Relaxed structures from a DFT study of these cases:
- the reaction Hf* + F* + HCOOH(g) → Hf(HCOO)* + HF(g) at a top Hf atom (originally bonded to 5 F and 1 O) on amorphous HfO2 with 6.7 F per nm²
- the reaction Hf(HCOO)* + 3 F* → Hf vacancy + HfF3(HCOO)(g) at a top Hf atom (originally bonded to 5 F and 1 O) on amorphous HfO2 with 6.7 F per nm²
- the reaction Hf* + 4 F* → Hf vacancy + HfF4(g) at a top Hf atom (originally bonded to 5 F and 1 O) on amorphous HfO2 with 6.7 F per nm²
- the reaction Hf* + 4 F* + HCOOH(g) → Hf vacancy + HfF3(HCOO)(g) + HF(g) at a top Hf atom (originally bonded to 5 F and 1 O) on amorphous HfO2 with 6.7 F per nm²
- a top Hf atom (originally bonded to 5 F and 1 O) carrying 1 HCOO (the surface has 1 F fewer) on amorphous HfO2 with 6.7 F per nm²

They can include metastable forms and reference structures, such as a clean host or a free molecule. Learned potentials proposed many of the starting structures, and made any amorphous part.

A slab (CF7H7Hf28O57), relaxed in r2SCAN+rVV10 with the first 49 atoms held:
100
Lattice="11.0452 0 0 -0.3012 10.8186 0 0 0 32.5" pbc="T T F"
H 3.936 6.808 6
O 4.147 7.473 6.655
H 0.503 1.544 7.021
H 2.618 3.776 7.005
O 1.034 0.885 7.479
O 1.971 3.436 7.627
H 6.892 8.544 7.691
O 1.544 9.102 7.869
O 9.528 8.735 8.066
Hf 3.057 7.979 8.209
H 4.377 10.627 8.22
O 2.018 6.307 8.3
O 4.565 9.685 8.312
O 6.901 8.257 8.61
Hf -0.088 9.996 8.559
O 10.165 4.413 8.75
Hf 2.333 1.742 8.914
O 4.261 1.958 8.916
Hf 1.026 4.792 8.981
H 6.879 6.044 8.958
O 9.872 0.572 9.287
O 6.962 5.309 9.578
O 7.571 2.533 9.751
Hf 8.725 8.243 9.782
O 1.72 0.124 9.932
Hf 5.617 9.168 10.042
O 1.548 3.061 10.13
Hf 8.717 4.309 10.109
O 3.958 7.954 10.117
Hf 5.618 2.347 10.356
O 9.403 6.454 10.389
O 10.53 9.066 10.431
O 5.564 0.263 10.567
Hf 8.797 1.012 10.78
O 7.66 9.826 10.836
O 0.983 5.385 10.872
O 5.046 4.194 10.951
O 6.887 7.56 10.973
O 9.74 2.813 11.216
Hf 6.206 5.764 11.69
O 1.466 8.172 11.661
Hf 0.733 10.249 11.7
Hf -0.152 6.857 11.828
Hf 0.517 3.438 11.92
O 7.726 4.499 11.956
O 4.279 2.079 12.061
O 6.846 1.814 12.203
Hf 3.387 7.977 12.179
O 5.192 9.052 12.168
O 9.945 0.185 12.268
O 0.976 1.5 12.345
O 4.181 6.146 12.365
Hf 5.146 0.309 12.647
O 10.294 5.042 12.61
O 2.777 10.197 12.575
Hf 7.391 8.714 12.73
Hf 4.039 3.954 12.813
O 9.409 8.119 12.801
O 2.059 4.113 13.205
O 6.859 6.847 13.386
O 6.693 10.46 13.504
Hf 7.377 3.171 13.625
O 5.776 4.399 13.649
O 0.416 9.903 13.723
O 0.398 6.856 13.926
Hf 10.736 1.075 13.992
O -0.038 3.151 14.246
O 2.956 8.095 14.23
O 8.804 1.795 14.322
O 4.444 0.119 14.557
O 3.818 2.798 14.595
Hf 10.293 5.123 14.591
O 8.301 4.745 14.765
Hf 10.129 8.627 14.755
Hf 2.222 10.108 14.756
O 7.898 8.687 14.888
O 1.543 1.195 15.01
O 6.425 1.91 15.101
Hf 1.921 3.304 15.144
Hf 7.818 0.197 15.175
Hf 7.513 6.633 15.233
Hf 1.874 6.872 15.399
O 9.544 10.528 15.355
O 3.326 5.284 15.496
O 9.495 6.83 15.612
F 5.516 7.303 15.741
O 0.842 5.029 15.84
Hf 4.617 1.575 15.949
O 0.929 8.627 15.858
F 3.002 10.786 16.624
F 6.294 10.681 16.683
Hf 4.618 5.816 16.844
F 2.812 2.627 16.881
F 6.772 5.724 16.945
O 5.131 3.741 17.044
F 3.129 7.272 17.057
O 5.269 1.825 18.068
C 5.319 3.064 18.12
F 4.359 5.692 18.735
H 5.507 3.595 19.058

A slab (CF7H7Hf28O57), relaxed in r2SCAN+rVV10 with the first 49 atoms held:
100
Lattice="11.0452 0 0 -0.3012 10.8186 0 0 0 32.5" pbc="T T F"
H 3.936 6.808 6
O 4.147 7.473 6.655
H 0.503 1.544 7.021
H 2.618 3.776 7.005
O 1.034 0.885 7.479
O 1.971 3.436 7.627
H 6.892 8.544 7.691
O 1.544 9.102 7.869
O 9.528 8.735 8.066
Hf 3.057 7.979 8.209
H 4.377 10.627 8.22
O 2.018 6.307 8.3
O 4.565 9.685 8.312
O 6.901 8.257 8.61
Hf -0.088 9.996 8.559
O 10.165 4.413 8.75
Hf 2.333 1.742 8.914
O 4.261 1.958 8.916
Hf 1.026 4.792 8.981
H 6.879 6.044 8.958
O 9.872 0.572 9.287
O 6.962 5.309 9.578
O 7.571 2.533 9.751
Hf 8.725 8.243 9.782
O 1.72 0.124 9.932
Hf 5.617 9.168 10.042
O 1.548 3.061 10.13
Hf 8.717 4.309 10.109
O 3.958 7.954 10.117
Hf 5.618 2.347 10.356
O 9.403 6.454 10.389
O 10.53 9.066 10.431
O 5.564 0.263 10.567
Hf 8.797 1.012 10.78
O 7.66 9.826 10.836
O 0.983 5.385 10.872
O 5.046 4.194 10.951
O 6.887 7.56 10.973
O 9.74 2.813 11.216
Hf 6.206 5.764 11.69
O 1.466 8.172 11.661
Hf 0.733 10.249 11.7
Hf -0.152 6.857 11.828
Hf 0.517 3.438 11.92
O 7.726 4.499 11.956
O 4.279 2.079 12.061
O 6.846 1.814 12.203
Hf 3.387 7.977 12.179
O 5.192 9.052 12.168
O 9.943 0.185 12.269
O 0.975 1.5 12.344
O 4.181 6.146 12.365
Hf 5.15 0.309 12.648
O 10.294 5.042 12.609
O 2.777 10.197 12.576
Hf 7.391 8.714 12.73
Hf 4.037 3.955 12.811
O 9.409 8.119 12.8
O 2.057 4.115 13.204
O 6.857 6.848 13.387
O 6.693 10.459 13.505
Hf 7.375 3.169 13.628
O 5.774 4.398 13.65
O 0.416 9.903 13.722
O 0.397 6.857 13.926
Hf 10.735 1.076 13.992
O -0.039 3.152 14.246
O 2.956 8.095 14.23
O 8.804 1.797 14.326
O 4.446 0.118 14.559
O 3.814 2.801 14.592
Hf 10.291 5.124 14.59
O 8.299 4.746 14.764
Hf 10.13 8.626 14.754
Hf 2.222 10.108 14.755
O 7.9 8.688 14.887
O 1.544 1.196 15.008
O 6.421 1.903 15.104
Hf 1.918 3.307 15.142
Hf 7.824 0.193 15.177
Hf 7.512 6.634 15.233
Hf 1.873 6.873 15.4
O 9.548 10.527 15.355
O 3.325 5.283 15.495
O 9.494 6.83 15.612
F 5.516 7.304 15.744
O 0.841 5.03 15.84
Hf 4.609 1.58 15.945
O 0.93 8.627 15.859
F 2.999 10.788 16.622
F 6.345 10.673 16.71
Hf 4.618 5.814 16.843
F 2.808 2.63 16.88
F 6.77 5.716 16.941
O 5.129 3.737 17.04
F 3.13 7.272 17.058
O 5.268 1.82 18.063
C 5.321 3.059 18.116
F 4.358 5.686 18.733
H 5.513 3.588 19.054

A slab (CF7H7Hf28O57), relaxed in r2SCAN+rVV10 with the first 49 atoms held:
100
Lattice="11.0452 0 0 -0.3012 10.8186 0 0 0 32.5" pbc="T T F"
H 3.936 6.808 6
O 4.147 7.473 6.655
H 0.503 1.544 7.021
H 2.618 3.776 7.005
O 1.034 0.885 7.479
O 1.971 3.436 7.627
H 6.892 8.544 7.691
O 1.544 9.102 7.869
O 9.528 8.735 8.066
Hf 3.057 7.979 8.209
H 4.377 10.627 8.22
O 2.018 6.307 8.3
O 4.565 9.685 8.312
O 6.901 8.257 8.61
Hf -0.088 9.996 8.559
O 10.165 4.413 8.75
Hf 2.333 1.742 8.914
O 4.261 1.958 8.916
Hf 1.026 4.792 8.981
H 6.879 6.044 8.958
O 9.872 0.572 9.287
O 6.962 5.309 9.578
O 7.571 2.533 9.751
Hf 8.725 8.243 9.782
O 1.72 0.124 9.932
Hf 5.617 9.168 10.042
O 1.548 3.061 10.13
Hf 8.717 4.309 10.109
O 3.958 7.954 10.117
Hf 5.618 2.347 10.356
O 9.403 6.454 10.389
O 10.53 9.066 10.431
O 5.564 0.263 10.567
Hf 8.797 1.012 10.78
O 7.66 9.826 10.836
O 0.983 5.385 10.872
O 5.046 4.194 10.951
O 6.887 7.56 10.973
O 9.74 2.813 11.216
Hf 6.206 5.764 11.69
O 1.466 8.172 11.661
Hf 0.733 10.249 11.7
Hf -0.152 6.857 11.828
Hf 0.517 3.438 11.92
O 7.726 4.499 11.956
O 4.279 2.079 12.061
O 6.846 1.814 12.203
Hf 3.387 7.977 12.179
O 5.192 9.052 12.168
O 9.939 0.174 12.263
O 0.968 1.502 12.357
O 4.151 6.14 12.36
Hf 5.175 0.32 12.64
O 10.323 5.048 12.641
O 2.761 10.191 12.569
Hf 7.386 8.708 12.743
Hf 4.044 3.953 12.801
O 9.409 8.101 12.784
O 2.062 4.076 13.229
O 6.823 6.859 13.399
O 6.679 10.463 13.519
Hf 7.386 3.193 13.639
O 5.781 4.413 13.599
O 0.399 9.892 13.722
Hf 10.692 1.045 13.987
O 0.403 6.883 13.956
O 8.773 1.741 14.309
O -0.072 3.124 14.275
O 2.978 8.123 14.254
O 4.409 0.178 14.52
Hf 10.324 5.129 14.619
O 3.846 2.905 14.675
O 8.362 4.695 14.74
Hf 10.094 8.606 14.749
Hf 2.226 10.114 14.73
O 7.938 8.721 14.842
O 1.518 1.158 15.013
O 6.409 1.965 15.073
Hf 1.885 3.178 15.126
Hf 7.797 0.183 15.192
Hf 7.432 6.617 15.267
Hf 1.878 6.949 15.429
O 9.538 10.53 15.386
F 3.635 5.66 15.485
O 9.479 6.819 15.635
O 1.029 5.015 15.777
O 0.94 8.647 15.873
Hf 4.652 1.57 15.967
O 5.853 7.479 16.124
F 6.392 0.012 16.627
F 3.027 10.769 16.609
F 6.613 5.226 16.682
F 2.816 2.581 16.869
Hf 4.83 6.278 17.194
F 2.932 7.16 17.262
O 5.297 2.243 17.909
O 4.547 4.337 17.987
C 5.048 3.312 18.512
F 5.221 6.962 18.922
H 5.282 3.348 19.585

A slab (CF7H7Hf28O57), relaxed in r2SCAN+rVV10 with the first 49 atoms held:
100
Lattice="11.0452 0 0 -0.3012 10.8186 0 0 0 32.5" pbc="T T F"
H 3.936 6.808 6
O 4.147 7.473 6.655
H 0.503 1.544 7.021
H 2.618 3.776 7.005
O 1.034 0.885 7.479
O 1.971 3.436 7.627
H 6.892 8.544 7.691
O 1.544 9.102 7.869
O 9.528 8.735 8.066
Hf 3.057 7.979 8.209
H 4.377 10.627 8.22
O 2.018 6.307 8.3
O 4.565 9.685 8.312
O 6.901 8.257 8.61
Hf -0.088 9.996 8.559
O 10.165 4.413 8.75
Hf 2.333 1.742 8.914
O 4.261 1.958 8.916
Hf 1.026 4.792 8.981
H 6.879 6.044 8.958
O 9.872 0.572 9.287
O 6.962 5.309 9.578
O 7.571 2.533 9.751
Hf 8.725 8.243 9.782
O 1.72 0.124 9.932
Hf 5.617 9.168 10.042
O 1.548 3.061 10.13
Hf 8.717 4.309 10.109
O 3.958 7.954 10.117
Hf 5.618 2.347 10.356
O 9.403 6.454 10.389
O 10.53 9.066 10.431
O 5.564 0.263 10.567
Hf 8.797 1.012 10.78
O 7.66 9.826 10.836
O 0.983 5.385 10.872
O 5.046 4.194 10.951
O 6.887 7.56 10.973
O 9.74 2.813 11.216
Hf 6.206 5.764 11.69
O 1.466 8.172 11.661
Hf 0.733 10.249 11.7
Hf -0.152 6.857 11.828
Hf 0.517 3.438 11.92
O 7.726 4.499 11.956
O 4.279 2.079 12.061
O 6.846 1.814 12.203
Hf 3.387 7.977 12.179
O 5.192 9.052 12.168
O 9.947 0.173 12.254
O 0.971 1.505 12.353
O 4.164 6.133 12.37
Hf 5.186 0.313 12.63
O 10.318 5.05 12.635
O 2.761 10.195 12.56
Hf 7.386 8.702 12.74
Hf 4.043 3.942 12.82
O 9.398 8.104 12.77
O 2.077 4.067 13.232
O 6.818 6.849 13.407
O 6.695 10.464 13.502
Hf 7.419 3.195 13.62
O 5.78 4.367 13.627
O 0.402 9.892 13.714
O 0.38 6.917 13.944
Hf 10.71 1.047 13.979
O 2.973 8.126 14.24
O 8.791 1.724 14.283
O -0.086 3.132 14.278
O 4.437 0.121 14.508
Hf 10.31 5.152 14.614
Hf 10.093 8.603 14.738
Hf 2.22 10.123 14.728
O 8.347 4.689 14.763
O 7.938 8.734 14.834
O 3.814 2.873 14.856
O 1.521 1.148 15.013
O 6.468 1.928 15.041
Hf 7.84 0.158 15.172
Hf 1.834 3.178 15.19
Hf 7.409 6.605 15.278
Hf 1.872 6.961 15.429
O 9.559 10.53 15.384
F 3.627 5.685 15.522
O 9.45 6.828 15.629
O 0.991 5.087 15.739
Hf 4.781 1.492 15.942
O 0.935 8.665 15.865
O 5.869 7.517 16.141
F 3.331 0.018 16.609
F 6.486 5.196 16.647
F 6.442 0.054 16.663
F 2.143 2.925 17.1
Hf 4.814 6.343 17.226
F 2.946 7.271 17.238
O 4.859 2.446 17.785
O 4.232 4.535 18.2
C 4.233 3.317 18.455
F 5.286 7.028 18.931
H 3.679 2.974 19.335
